Relaxed structures from a DFT study of W on In's site in InGaZnO4 (P2/m)

They can include metastable forms and reference structures, such as a clean host or a free molecule. Learned potentials proposed many of the starting structures, and made any amorphous part.

A periodic cell (Ga24In23O96WZn24, charge +1, net moment 2 μB), relaxed in HSE06:
168
Lattice="-6.6269 -7.6318 8.5523 -6.6422 7.5823 -8.6074 -3.3892 -9.5682 -8.6349" pbc="T T T"
O -9.959 -1.948 -14.944
Ga -8.341 -2.917 -14.733
O -13.347 -5.807 -12.83
O -6.698 -5.777 -12.785
O -8.352 -2.921 -12.794
O -10.004 -0.069 -12.798
O -9.999 -5.771 -12.685
O -11.65 -2.921 -12.691
O -8.317 2.807 -12.669
In -11.675 -4.835 -11.697
In -8.356 -4.823 -11.675
In -10.008 -1.972 -11.681
In -6.688 -1.961 -11.658
In -8.341 0.891 -11.665
O -11.699 -6.752 -10.692
O -6.715 -3.879 -10.662
O -8.366 -1.024 -10.67
O -8.358 -6.725 -10.556
O -10.012 -3.876 -10.563
Ga -13.37 -9.623 -8.653
Ga -15.006 -6.776 -8.659
Zn -11.678 -6.73 -8.703
Zn -5.042 -6.719 -8.671
Zn -6.692 -3.858 -8.676
Zn -8.341 -1.005 -8.689
Ga -6.722 -9.591 -8.617
Ga -8.374 -6.733 -8.612
Ga -10.022 -3.875 -8.627
Ga -5.03 -1.004 -8.585
Ga -6.678 1.851 -8.583
O -13.392 -7.746 -8.49
O -6.764 -7.709 -8.418
O -8.417 -4.848 -8.403
O -10.057 -1.997 -8.417
O -6.707 3.739 -8.416
O -9.977 -7.651 -8.313
O -11.621 -4.79 -8.302
O -4.982 -4.779 -8.297
O -6.637 -1.918 -8.281
O -8.282 0.93 -8.282
O -13.369 -9.621 -6.492
O -6.737 -9.609 -6.473
O -15.022 -6.786 -6.507
O -8.392 -6.748 -6.457
O -11.687 -1.032 -6.484
O -9.96 -9.552 -6.373
O -11.609 -6.682 -6.351
O -4.957 -6.68 -6.351
O -10.041 -3.873 -6.425
O -3.396 -3.876 -6.441
O -5.051 -1.012 -6.427
O -6.699 1.846 -6.433
O -8.344 4.693 -6.445
O -13.251 -3.83 -6.319
O -6.61 -3.818 -6.335
O -8.272 -0.965 -6.306
O -9.919 1.885 -6.311
O -4.917 4.764 -6.302
Ga -8.343 -10.524 -6.169
Ga -9.995 -7.666 -6.162
Ga -11.637 -4.801 -6.15
Zn -11.672 -10.542 -6.084
Zn -5.033 -10.522 -6.065
Zn -13.316 -7.69 -6.083
Zn -6.682 -7.669 -6.078
Ga -3.351 -7.652 -6.127
Zn -8.331 -4.808 -6.083
Ga -4.999 -4.795 -6.142
Zn -9.988 -1.941 -6.086
Ga -6.651 -1.936 -6.137
Zn -3.343 -1.937 -6.052
Ga -8.299 0.92 -6.13
Zn -4.988 0.926 -6.038
Zn -6.639 3.78 -6.032
O -8.352 -10.527 -4.226
O -10.005 -7.671 -4.217
O -11.634 -4.79 -4.185
O -5.015 -4.802 -4.198
O -13.209 -1.92 -4.172
O -6.671 -1.94 -4.188
O -8.3 0.919 -4.179
O -9.993 -13.393 -4.114
O -11.642 -10.533 -4.103
O -13.288 -7.67 -4.101
O -6.658 -7.648 -4.092
O -8.318 -4.779 -4.091
O -3.321 -1.924 -4.061
O -10.054 -1.835 -4.052
O -11.561 0.776 -4.052
O -4.956 0.941 -4.05
In -11.665 -12.448 -3.098
In -8.353 -12.43 -3.114
In -10 -9.579 -3.101
In -6.686 -9.566 -3.095
In -11.648 -6.729 -3.087
In -8.336 -6.711 -3.104
In -5.018 -6.705 -3.079
In -13.316 -3.882 -3.102
In -9.98 -3.861 -3.087
In -6.664 -3.848 -3.086
In -3.357 -3.843 -3.068
W -11.627 -1.004 -3.087
In -8.293 -0.978 -3.069
In -4.992 -0.979 -3.06
In -1.691 -0.981 -3.05
In -9.937 1.874 -3.072
In -6.627 1.884 -3.051
In -3.32 1.889 -3.033
O -11.682 -14.38 -2.11
O -6.712 -11.489 -2.1
O -8.359 -8.626 -2.099
O -10.008 -5.765 -2.087
O -3.375 -5.756 -2.069
O -5.028 -2.9 -2.069
O -11.692 -2.784 -2.122
O -6.663 -0.035 -2.058
O -8.366 -14.369 -2.016
O -9.995 -11.488 -1.984
O -11.648 -8.632 -1.975
O -5.022 -8.606 -1.959
O -13.296 -5.769 -1.979
O -6.675 -5.75 -1.969
O -8.35 -2.892 -1.987
O -10.044 -0.088 -2.002
O -1.684 -2.878 -1.94
O -3.314 -0.019 -1.931
Zn -6.685 -11.469 -0.118
Zn -8.329 -8.617 -0.118
Zn -9.971 -5.77 -0.097
Zn -3.346 -5.739 -0.087
Zn -11.628 -2.901 -0.086
Zn -4.996 -2.884 -0.081
Zn -13.265 -0.067 -0.088
Zn -6.642 -0.022 -0.067
Ga -10.005 -11.493 -0.039
Ga -5.033 -8.61 -0.021
Ga -6.676 -5.754 -0.032
Ga -8.337 -2.901 -0.023
Ga -1.685 -2.879 0.011
O -8.392 -12.477 0.149
O -8.371 -1.017 0.141
O -9.959 -15.286 0.224
O -10.041 -9.607 0.171
O -11.692 -6.752 0.168
O -5.068 -6.723 0.183
O -6.726 -3.874 0.174
O -1.712 -0.994 0.187
O -6.632 -9.538 0.291
O -8.262 -6.686 0.305
O -9.933 -3.827 0.258
O -3.285 -3.805 0.314
O -11.567 -0.976 0.309
O -4.934 -0.946 0.308
O -8.349 -2.905 2.128
O -6.678 -5.763 2.175
O -8.24 -8.574 2.293
O -9.886 -5.716 2.26
O -4.919 -2.839 2.265
Zn -8.322 -12.429 2.502
Ga -6.63 -9.536 2.451
Ga -8.274 -6.69 2.456
Zn -4.983 -6.69 2.52
Ga -9.935 -3.837 2.465
Zn -6.64 -3.821 2.53
Ga -3.306 -3.81 2.464
O -8.261 -6.698 4.42
In -6.632 -5.729 5.521
O -6.557 -7.755 6.485

A periodic cell (Ga24In23O96WZn24, charge +2, net moment 1 μB), relaxed in HSE06:
168
Lattice="-6.6269 -7.6318 8.5523 -6.6422 7.5823 -8.6074 -3.3892 -9.5682 -8.6349" pbc="T T T"
O -9.949 -1.964 -14.932
Ga -8.339 -2.926 -14.707
O -13.371 -5.822 -12.794
O -8.339 -2.926 -12.774
O -9.999 -0.07 -12.793
O -9.992 -5.773 -12.676
O -6.638 -5.807 -12.735
O -11.65 -2.922 -12.681
O -8.311 2.812 -12.647
In -11.664 -4.828 -11.677
In -8.357 -4.823 -11.655
In -10.004 -1.971 -11.672
In -6.689 -1.953 -11.635
In -8.338 0.892 -11.648
O -11.705 -6.747 -10.691
O -6.696 -3.895 -10.663
O -8.369 -1.024 -10.653
O -8.337 -6.736 -10.57
O -10.008 -3.87 -10.551
Ga -13.387 -9.609 -8.66
Zn -11.682 -6.732 -8.696
Zn -6.688 -3.863 -8.668
Zn -8.343 -1.003 -8.668
Ga -6.713 -9.587 -8.624
Ga -8.368 -6.734 -8.616
Zn -5.03 -6.733 -8.605
Ga -10.025 -3.877 -8.606
Ga -5.022 -1.007 -8.588
Ga -6.677 1.849 -8.574
Ga -8.328 4.697 -8.575
O -13.421 -7.727 -8.533
O -6.739 -7.702 -8.474
O -8.411 -4.852 -8.423
O -4.976 -4.803 -8.35
O -10.071 -1.991 -8.395
O -6.713 3.733 -8.367
O -9.971 -7.657 -8.337
O -11.631 -4.792 -8.312
O -6.629 -1.921 -8.298
O -8.289 0.94 -8.269
O -13.395 -9.609 -6.52
O -6.735 -9.597 -6.483
O -15.016 -6.767 -6.498
O -8.38 -6.758 -6.485
O -10.041 -3.897 -6.457
O -3.398 -3.886 -6.457
O -9.956 -9.552 -6.387
O -11.614 -6.701 -6.385
O -6.599 -3.828 -6.359
O -11.693 -1.016 -6.404
O -5.039 -1.026 -6.443
O -6.699 1.838 -6.417
O -8.356 4.694 -6.416
O -4.963 -6.674 -6.34
O -13.263 -3.825 -6.347
O -8.259 -0.967 -6.331
O -9.93 1.883 -6.28
O -4.893 4.763 -6.27
Ga -8.341 -10.516 -6.18
Ga -9.992 -7.667 -6.181
Ga -11.648 -4.812 -6.166
Zn -11.681 -10.519 -6.115
Zn -5.036 -10.521 -6.052
Zn -13.318 -7.686 -6.067
Zn -6.682 -7.667 -6.056
Ga -3.346 -7.656 -6.115
Zn -8.327 -4.815 -6.086
Ga -4.996 -4.794 -6.116
Zn -9.981 -1.956 -6.087
Ga -6.645 -1.942 -6.148
Zn -3.339 -1.945 -6.051
Ga -8.301 0.916 -6.138
Zn -4.987 0.914 -6.059
Zn -6.635 3.777 -6.031
O -8.354 -10.529 -4.231
O -10 -7.667 -4.238
O -11.658 -4.821 -4.221
O -5.007 -4.796 -4.188
O -13.283 -1.936 -4.167
O -6.662 -1.948 -4.204
O -8.333 0.917 -4.185
O -9.981 -13.538 -4.084
O -11.645 -10.513 -4.124
O -13.294 -7.676 -4.095
O -6.652 -7.648 -4.084
O -8.301 -4.794 -4.101
O -9.974 -1.924 -4.091
O -3.314 -1.916 -4.059
O -4.965 0.928 -4.063
In -11.666 -12.405 -3.135
In -8.341 -12.407 -3.112
In -10 -9.56 -3.123
In -6.68 -9.563 -3.09
In -11.648 -6.725 -3.101
In -8.332 -6.71 -3.106
In -5.014 -6.7 -3.073
In -13.296 -3.89 -3.079
In -9.981 -3.866 -3.119
In -6.665 -3.848 -3.083
In -3.347 -3.838 -3.056
In -11.631 -1.045 -3.067
In -8.312 -0.995 -3.1
In -5.005 -0.99 -3.078
In -9.935 1.88 -3.064
In -6.64 1.875 -3.06
In -3.345 1.869 -3.055
In -1.686 -0.994 -3.035
O -11.474 -14.498 -2.146
O -6.713 -11.485 -2.088
O -8.359 -8.63 -2.107
O -10.002 -5.774 -2.106
O -3.375 -5.753 -2.063
O -11.651 -2.937 -2.078
O -5.02 -2.896 -2.073
O -6.678 -0.045 -2.078
O -8.534 -14.413 -2.031
O -10.013 -11.515 -2.035
O -11.639 -8.629 -1.981
O -5.02 -8.604 -1.959
O -13.296 -5.784 -1.964
O -6.67 -5.749 -1.961
O -8.33 -2.892 -1.98
O -10.032 -0.011 -2.02
O -3.298 0.003 -1.961
O -1.673 -2.872 -1.916
Ga -10.011 -11.505 -0.057
Zn -6.689 -11.456 -0.096
Zn -8.332 -8.617 -0.13
Zn -9.978 -5.764 -0.135
Zn -3.345 -5.734 -0.091
Zn -11.615 -2.931 -0.087
Zn -4.991 -2.88 -0.095
Zn -6.645 -0.027 -0.088
Ga -8.389 -14.356 -0.002
Ga -5.031 -8.607 -0.031
Ga -6.681 -5.745 -0.032
Ga -8.33 -2.893 -0.047
Zn -0.006 -0.012 -0.009
O -8.401 -12.482 0.094
O -10.033 -9.626 0.145
O -11.682 -6.75 0.183
O -5.064 -6.727 0.193
O -6.72 -3.855 0.178
O -11.579 -0.988 0.243
O -8.387 -1.013 0.151
O -1.713 -0.997 0.184
O -9.968 -15.29 0.3
O -6.629 -9.515 0.311
O -8.28 -6.683 0.296
O -9.902 -3.841 0.318
O -3.293 -3.804 0.336
O -4.924 -0.944 0.297
O -6.686 -5.742 2.105
O -8.328 -2.895 2.19
O -8.253 -8.55 2.312
O -9.876 -5.724 2.331
O -4.925 -2.836 2.304
Ga -8.265 -6.677 2.408
Zn -8.322 -12.416 2.536
Ga -6.643 -9.527 2.462
Zn -4.997 -6.668 2.458
Ga -9.909 -3.842 2.458
Zn -6.632 -3.821 2.497
Ga -3.314 -3.813 2.477
O -8.12 -6.62 4.436
O -5.18 -6.534 4.552
W -6.632 -5.732 5.52
O -6.674 -7.495 6.49

A periodic cell (Ga24In23O96WZn24, charge +3), relaxed in HSE06:
168
Lattice="-6.6269 -7.6318 8.5523 -6.6422 7.5823 -8.6074 -3.3892 -9.5682 -8.6349" pbc="T T T"
O -9.959 -1.971 -14.965
Ga -8.348 -2.923 -14.705
O -13.333 -5.808 -12.871
O -6.695 -5.798 -12.787
O -8.342 -2.917 -12.759
O -10.02 -5.801 -12.68
O -11.679 -2.966 -12.702
O -8.233 2.851 -12.603
In -8.509 0.842 -12.091
In -11.696 -4.86 -11.694
In -8.371 -4.861 -11.709
In -10.052 -2.01 -11.688
In -6.727 -2.039 -11.434
O -8.353 -0.877 -10.853
O -11.735 -6.78 -10.702
O -8.374 -6.748 -10.564
O -6.735 -4 -10.647
O -10.009 -3.886 -10.577
O -6.579 -1.885 -8.878
Zn -8.317 -0.958 -8.78
Zn -9.955 1.829 -8.773
Zn -11.681 -6.733 -8.733
Zn -5.033 -6.712 -8.656
Ga -10.004 -3.864 -8.651
Ga -13.378 -9.609 -8.646
Ga -6.722 -9.58 -8.585
Ga -8.37 -6.73 -8.635
Zn -6.692 -3.86 -8.647
Ga -11.666 -1.039 -8.616
Ga -8.32 4.704 -8.577
O -10.005 -1.981 -8.467
Ga -5.023 -0.991 -8.488
O -6.693 3.712 -8.467
O -13.465 -7.699 -8.388
O -6.766 -7.691 -8.399
O -8.421 -4.854 -8.382
O -8.232 0.948 -8.358
Ga -6.625 1.852 -8.444
O -9.968 -7.652 -8.303
O -11.614 -4.774 -8.332
O -4.975 -4.766 -8.278
O -13.386 -9.612 -6.458
O -6.738 -9.598 -6.463
O -11.634 -6.695 -6.451
O -11.673 -1.054 -6.501
O -5.129 -1.093 -6.476
O -8.326 4.674 -6.479
O -8.415 -6.741 -6.4
O -4.988 -6.656 -6.371
O -10.056 -3.879 -6.411
O -3.389 -3.86 -6.423
O -6.631 -3.754 -6.397
O -8.196 -0.992 -6.416
O -6.696 1.841 -6.419
O -9.985 -9.527 -6.273
O -13.23 -3.856 -6.291
O -9.882 1.858 -6.344
O -4.923 4.765 -6.286
Ga -8.348 -10.515 -6.191
Zn -13.328 -7.68 -6.215
Ga -3.4 -7.671 -6.156
Ga -10.021 -7.645 -6.204
Ga -11.636 -4.828 -6.25
Zn -5.039 -10.537 -6.079
Zn -6.695 -7.658 -6.072
Zn -8.346 -4.804 -6.07
Ga -5.007 -4.775 -6.137
Zn -9.959 -1.939 -6.08
Ga -8.289 0.893 -6.126
Zn -11.7 -10.514 -6.01
Zn -3.345 -1.94 -5.997
Zn -4.973 0.903 -6.009
Zn -6.636 3.79 -6.009
O -15.049 -6.811 -5.911
Ga -6.678 -1.952 -5.918
O -8.362 -10.512 -4.242
O -3.592 -7.763 -4.214
O -10.176 -7.524 -4.189
O -11.611 -5.057 -4.188
O -5.04 -4.776 -4.196
O -13.281 -1.943 -4.221
O -8.286 0.868 -4.198
O -10.03 -13.365 -4.143
O -6.699 -7.653 -4.083
O -13.006 -7.504 -4.079
O -8.318 -4.787 -4.052
O -9.93 -1.916 -4.084
O -6.669 -1.947 -4.075
O -11.606 0.908 -4.129
O -11.703 -10.427 -3.973
O -3.329 -1.914 -4.026
O -4.961 0.905 -4.046
In -8.355 -12.429 -3.201
In -9.946 1.854 -3.17
In -11.666 -12.474 -3.079
In -9.969 -9.59 -3.119
In -6.685 -9.578 -3.103
W -11.68 -6.691 -3.076
In -8.328 -6.705 -3.098
In -13.299 -3.798 -3.093
In -9.939 -3.819 -3.089
In -11.623 -0.979 -3.099
In -6.639 1.859 -3.051
In -5.073 -6.711 -3.043
In -6.654 -3.854 -2.993
In -3.352 -3.83 -3.032
In -8.324 -0.977 -2.979
In -4.975 -0.974 -2.971
In -1.676 -0.953 -3.013
In -3.32 1.881 -3.022
O -3.35 -5.79 -2.16
O -11.663 -14.395 -2.092
O -8.358 -14.333 -2.096
O -6.749 -11.506 -2.11
O -8.393 -8.614 -2.128
O -10.129 -5.84 -2.132
O -11.633 -2.958 -2.141
O -9.981 -11.491 -1.983
O -11.496 -8.26 -2.041
O -12.89 -5.844 -1.975
O -5.008 -2.906 -2.014
O -9.984 -0.002 -1.951
O -6.665 -0.032 -2.031
O -5.053 -8.638 -1.943
O -6.697 -5.754 -1.937
O -8.327 -2.903 -1.921
O -1.668 -2.867 -1.918
O -3.322 -0.011 -1.895
Ga -8.364 -14.333 -0.255
Zn -6.694 -11.473 -0.145
Zn -8.333 -8.62 -0.117
Zn -9.965 -5.76 -0.065
Zn -11.615 -2.91 -0.11
Zn -6.657 -0.019 -0.057
Ga -10.005 -11.494 -0.037
Ga -6.673 -5.759 0.018
Ga -8.331 -2.881 0.032
Zn -4.991 -2.884 -0.028
O -10.06 -9.604 0.108
O -8.392 -12.526 0.24
O -5.043 -6.724 0.163
O -6.725 -3.87 0.215
O -8.374 -0.993 0.18
O -1.718 -0.989 0.215
O -9.873 -15.217 0.346
O -6.639 -9.556 0.297
O -11.652 -6.757 0.277
O -8.278 -6.69 0.257
O -9.922 -3.834 0.281
O -3.277 -3.829 0.3
O -11.559 -0.987 0.279
O -4.954 -0.928 0.348
O -6.699 -5.782 2.134
O -8.27 -8.583 2.238
O -9.891 -5.72 2.249
O -8.361 -2.866 2.166
O -4.907 -2.841 2.264
Ga -6.641 -9.543 2.432
Ga -3.291 -3.834 2.426
Zn -8.312 -12.415 2.495
Ga -8.294 -6.704 2.456
Zn -4.971 -6.691 2.488
Ga -9.937 -3.838 2.47
Zn -6.646 -3.826 2.503
O -8.311 -6.71 4.393
In -6.649 -5.745 5.451
O -6.642 -7.632 6.529
Zn -6.619 -7.632 8.522

A periodic cell (Ga24In23O96WZn24, charge +2, net moment 1 μB), relaxed in HSE06:
168
Lattice="-6.6269 -7.6318 8.5523 -6.6422 7.5823 -8.6074 -3.3892 -9.5682 -8.6349" pbc="T T T"
O -9.951 -1.945 -14.941
O -13.337 -5.803 -12.847
O -6.704 -5.778 -12.784
O -8.342 -2.917 -12.794
O -9.989 -0.066 -12.79
O -9.997 -5.778 -12.691
O -11.642 -2.927 -12.704
O -8.296 2.792 -12.634
In -11.676 -4.841 -11.712
In -8.359 -4.835 -11.681
In -10.005 -1.974 -11.701
In -6.692 -2.004 -11.661
In -8.374 0.914 -11.664
O -11.706 -6.753 -10.704
O -6.714 -3.891 -10.655
O -8.297 -0.987 -10.732
O -8.365 -6.731 -10.562
O -10 -3.868 -10.576
Zn -11.672 -6.733 -8.731
Zn -5.037 -6.718 -8.669
Zn -6.693 -3.873 -8.664
Zn -8.319 -1.001 -8.7
Ga -6.726 -9.588 -8.602
Ga -8.37 -6.734 -8.634
Ga -10.014 -3.874 -8.647
Ga -5.026 -0.989 -8.553
Ga -6.658 1.847 -8.559
O -6.706 3.721 -8.45
O -13.4 -7.735 -8.443
O -6.767 -7.697 -8.391
O -8.421 -4.859 -8.392
O -10.035 -1.996 -8.432
O -6.615 -1.924 -8.356
O -8.261 0.937 -8.372
O -9.962 -7.659 -8.309
O -11.614 -4.785 -8.32
O -4.981 -4.779 -8.276
O -6.738 -9.608 -6.464
O -11.688 -1.037 -6.481
O -8.331 4.685 -6.456
O -13.374 -9.612 -6.44
O -15.008 -6.771 -6.428
O -8.408 -6.753 -6.386
O -11.613 -6.697 -6.414
O -10.055 -3.892 -6.402
O -3.399 -3.856 -6.427
O -8.248 -0.956 -6.365
O -5.055 -1.031 -6.438
O -6.708 1.843 -6.448
O -9.902 1.881 -6.366
O -9.963 -9.536 -6.307
O -4.957 -6.671 -6.324
O -13.239 -3.846 -6.311
O -6.634 -3.82 -6.326
O -4.917 4.764 -6.315
Ga -14.97 -10.55 -6.197
Ga -8.344 -10.521 -6.171
Zn -13.308 -7.682 -6.177
Ga -10.011 -7.663 -6.199
Ga -11.644 -4.827 -6.205
Zn -11.673 -10.541 -6.09
Zn -5.028 -10.524 -6.084
Zn -6.678 -7.667 -6.086
Ga -3.345 -7.644 -6.139
Zn -8.35 -4.815 -6.057
Ga -5.003 -4.787 -6.132
Zn -9.977 -1.943 -6.094
Ga -6.655 -1.942 -6.111
Ga -8.299 0.918 -6.123
Zn -3.34 -1.929 -6.015
Zn -4.997 0.917 -6.026
Zn -6.634 3.779 -6.032
O -8.352 -10.519 -4.22
O -10.166 -7.615 -4.176
O -11.677 -4.993 -4.18
O -5.023 -4.789 -4.185
O -13.295 -1.96 -4.221
O -6.67 -1.948 -4.181
O -8.305 0.914 -4.195
O -10.007 -13.38 -4.118
O -11.655 -10.504 -4.077
O -6.649 -7.657 -4.091
O -13.076 -7.551 -4.073
O -9.955 -1.925 -4.102
O -11.605 0.927 -4.102
O -4.963 0.937 -4.053
O -8.373 -4.829 -4.025
O -3.315 -1.911 -4.039
In -11.666 -12.462 -3.094
In -8.349 -12.438 -3.131
In -9.987 -9.603 -3.098
In -6.669 -9.575 -3.104
W -11.648 -6.724 -3.103
In -8.296 -6.73 -3.093
In -5.014 -6.699 -3.075
In -13.31 -3.844 -3.107
In -9.977 -3.812 -3.096
In -6.664 -3.842 -3.057
In -11.631 -0.986 -3.111
In -8.31 -0.981 -3.076
In -9.958 1.869 -3.094
In -6.64 1.876 -3.061
In -3.358 -3.823 -3.047
In -4.993 -0.975 -3.045
In -1.678 -0.96 -3.019
In -3.323 1.883 -3.029
O -11.692 -14.375 -2.103
O -6.713 -11.487 -2.111
O -8.373 -8.608 -2.124
O -10.22 -5.897 -2.132
O -3.378 -5.741 -2.059
O -11.642 -2.944 -2.128
O -5.028 -2.889 -2.053
O -6.673 -0.038 -2.066
O -8.351 -14.332 -2
O -10.002 -11.488 -1.984
O -5.004 -8.609 -1.965
O -11.619 -8.455 -2.026
O -13.13 -5.832 -2.029
O -6.681 -5.75 -1.968
O -8.327 -2.899 -1.963
O -9.965 -0.038 -1.974
O -1.675 -2.88 -1.93
O -3.333 -0.013 -1.911
Ga -8.361 -14.336 -0.073
Zn -6.687 -11.469 -0.135
Zn -8.331 -8.615 -0.11
Zn -3.349 -5.731 -0.064
Zn -11.623 -2.907 -0.115
Zn -4.999 -2.874 -0.066
Zn -6.646 -0.026 -0.09
Ga -10.011 -11.49 -0.035
Ga -5.025 -8.611 -0.018
Zn -9.988 -5.765 -0.028
Ga -6.682 -5.754 -0.011
Ga -8.326 -2.898 -0.008
Ga -1.683 -2.877 0.021
Ga -9.968 -0.046 -0.045
O -10.057 -9.601 0.106
O -8.394 -12.464 0.177
O -11.683 -6.751 0.209
O -8.289 -6.676 0.223
O -5.07 -6.727 0.174
O -6.718 -3.871 0.183
O -9.923 -3.836 0.234
O -8.363 -1.012 0.192
O -1.717 -0.992 0.211
O -9.944 -15.257 0.276
O -6.628 -9.543 0.277
O -3.29 -3.791 0.314
O -11.552 -0.973 0.29
O -4.949 -0.933 0.334
O -6.71 -5.773 2.126
O -8.355 -2.906 2.14
O -8.26 -8.566 2.225
O -9.897 -5.713 2.238
O -4.921 -2.838 2.274
Ga -6.643 -9.54 2.437
Zn -8.323 -12.415 2.512
Ga -8.293 -6.694 2.475
Zn -4.991 -6.68 2.519
Ga -9.939 -3.833 2.474
Zn -6.64 -3.831 2.529
Ga -3.301 -3.81 2.452
O -8.303 -6.698 4.402
In -6.632 -5.731 5.519
O -6.647 -7.651 6.52
Zn -6.624 -7.631 8.508

A periodic cell (Ga24In23O96WZn24, charge +1, net moment 2 μB), relaxed in HSE06:
168
Lattice="-6.6269 -7.6318 8.5523 -6.6422 7.5823 -8.6074 -3.3892 -9.5682 -8.6349" pbc="T T T"
O -9.954 -1.95 -14.938
Ga -8.345 -2.919 -14.723
O -13.337 -5.795 -12.815
O -6.671 -5.781 -12.768
O -8.346 -2.923 -12.785
O -10 -0.067 -12.795
O -9.993 -5.773 -12.686
O -11.646 -2.917 -12.686
O -8.309 2.816 -12.655
In -11.664 -4.83 -11.687
In -8.357 -4.825 -11.668
In -10.004 -1.968 -11.676
In -6.686 -1.962 -11.651
In -8.336 0.893 -11.659
O -11.7 -6.749 -10.694
O -6.703 -3.894 -10.664
O -8.363 -1.025 -10.662
O -8.351 -6.733 -10.567
O -10.006 -3.871 -10.557
Ga -13.374 -9.615 -8.658
Zn -11.679 -6.736 -8.703
Zn -5.033 -6.732 -8.669
Zn -6.69 -3.865 -8.672
Zn -8.34 -1.004 -8.677
Ga -6.722 -9.593 -8.625
Ga -8.37 -6.737 -8.618
Ga -10.022 -3.878 -8.613
Ga -5.026 -1.007 -8.593
Ga -6.678 1.851 -8.585
O -13.408 -7.731 -8.495
O -6.749 -7.708 -8.449
O -8.411 -4.855 -8.419
O -10.064 -1.993 -8.404
O -6.713 3.734 -8.385
O -9.971 -7.661 -8.328
O -11.625 -4.797 -8.314
O -4.98 -4.8 -8.329
O -6.63 -1.925 -8.298
O -8.284 0.936 -8.282
O -13.386 -9.619 -6.507
O -6.739 -9.603 -6.473
O -15.017 -6.767 -6.493
O -8.385 -6.755 -6.474
O -10.039 -3.894 -6.458
O -3.401 -3.883 -6.453
O -9.956 -9.553 -6.371
O -11.608 -6.698 -6.374
O -13.257 -3.828 -6.352
O -6.605 -3.825 -6.352
O -11.689 -1.019 -6.426
O -5.044 -1.022 -6.442
O -6.698 1.842 -6.428
O -8.347 4.7 -6.434
O -4.964 -6.676 -6.338
O -8.258 -0.964 -6.336
O -9.92 1.889 -6.307
O -4.907 4.77 -6.294
Ga -8.343 -10.524 -6.171
Ga -9.991 -7.669 -6.17
Ga -11.643 -4.811 -6.163
Zn -11.677 -10.535 -6.106
Zn -5.033 -10.516 -6.06
Zn -13.32 -7.688 -6.084
Zn -6.681 -7.668 -6.066
Ga -3.346 -7.645 -6.127
Zn -8.329 -4.815 -6.079
Ga -4.999 -4.798 -6.128
Zn -9.979 -1.954 -6.084
Ga -6.647 -1.94 -6.143
Zn -3.343 -1.943 -6.051
Ga -8.299 0.918 -6.138
Zn -4.991 0.917 -6.053
Zn -6.636 3.78 -6.039
O -8.352 -10.535 -4.223
O -10 -7.673 -4.227
O -11.653 -4.817 -4.218
O -5.009 -4.797 -4.192
O -13.282 -1.936 -4.186
O -6.663 -1.948 -4.199
O -8.318 0.915 -4.189
O -9.956 -13.521 -4.081
O -11.641 -10.539 -4.115
O -13.29 -7.679 -4.104
O -6.655 -7.649 -4.085
O -8.306 -4.794 -4.093
O -9.966 -1.925 -4.092
O -3.323 -1.921 -4.063
O -4.969 0.93 -4.062
In -11.669 -12.444 -3.115
In -8.332 -12.422 -3.101
In -10 -9.576 -3.115
In -6.68 -9.563 -3.09
In -11.648 -6.725 -3.102
In -8.333 -6.712 -3.096
In -5.013 -6.701 -3.074
In -13.296 -3.875 -3.088
In -9.983 -3.857 -3.105
In -6.666 -3.85 -3.08
In -3.347 -3.838 -3.058
In -11.627 -1.007 -3.088
In -8.312 -0.994 -3.087
In -5.005 -0.989 -3.069
In -9.941 1.876 -3.07
In -6.64 1.875 -3.06
In -3.339 1.873 -3.051
In -1.695 -0.979 -3.048
O -11.594 -14.47 -2.151
O -6.704 -11.48 -2.086
O -8.36 -8.635 -2.101
O -10.006 -5.771 -2.1
O -3.371 -5.752 -2.064
O -11.655 -2.911 -2.088
O -5.023 -2.902 -2.07
O -6.676 -0.045 -2.07
O -8.439 -14.384 -2.03
O -10.014 -11.515 -2.017
O -11.643 -8.633 -1.985
O -5.017 -8.604 -1.957
O -13.296 -5.778 -1.976
O -6.669 -5.752 -1.96
O -8.323 -2.896 -1.97
O -9.998 -0.038 -1.988
O -1.674 -2.866 -1.925
O -3.332 -0.024 -1.941
Ga -10.012 -11.504 -0.052
Zn -6.684 -11.458 -0.097
Zn -8.333 -8.615 -0.119
Zn -9.976 -5.763 -0.119
Zn -3.346 -5.733 -0.083
Zn -11.619 -2.916 -0.098
Zn -4.993 -2.885 -0.088
Zn -6.644 -0.03 -0.082
Ga -8.376 -14.351 -0.047
Ga -5.028 -8.603 -0.021
Ga -6.68 -5.756 -0.022
Ga -8.324 -2.9 -0.033
Ga -1.684 -2.877 0.023
O -8.398 -12.474 0.116
O -10.039 -9.623 0.148
O -11.688 -6.753 0.17
O -5.063 -6.725 0.189
O -6.715 -3.868 0.182
O -8.373 -1.02 0.173
O -1.713 -0.99 0.191
O -9.962 -15.273 0.281
O -6.626 -9.518 0.304
O -8.279 -6.684 0.289
O -9.91 -3.831 0.304
O -3.288 -3.798 0.325
O -11.581 -0.973 0.257
O -4.933 -0.95 0.313
O -6.692 -5.76 2.123
O -8.326 -2.909 2.174
O -8.256 -8.558 2.288
O -9.888 -5.72 2.292
O -4.925 -2.843 2.296
Zn -8.321 -12.418 2.523
Ga -6.642 -9.529 2.456
Ga -8.278 -6.682 2.451
Zn -4.994 -6.669 2.52
Ga -9.922 -3.836 2.455
Zn -6.631 -3.836 2.519
Ga -3.304 -3.808 2.477
O -8.215 -6.649 4.434
O -5.059 -6.563 4.555
W -6.632 -5.732 5.519
O -6.698 -7.512 6.485
Zn -6.634 -7.629 8.52
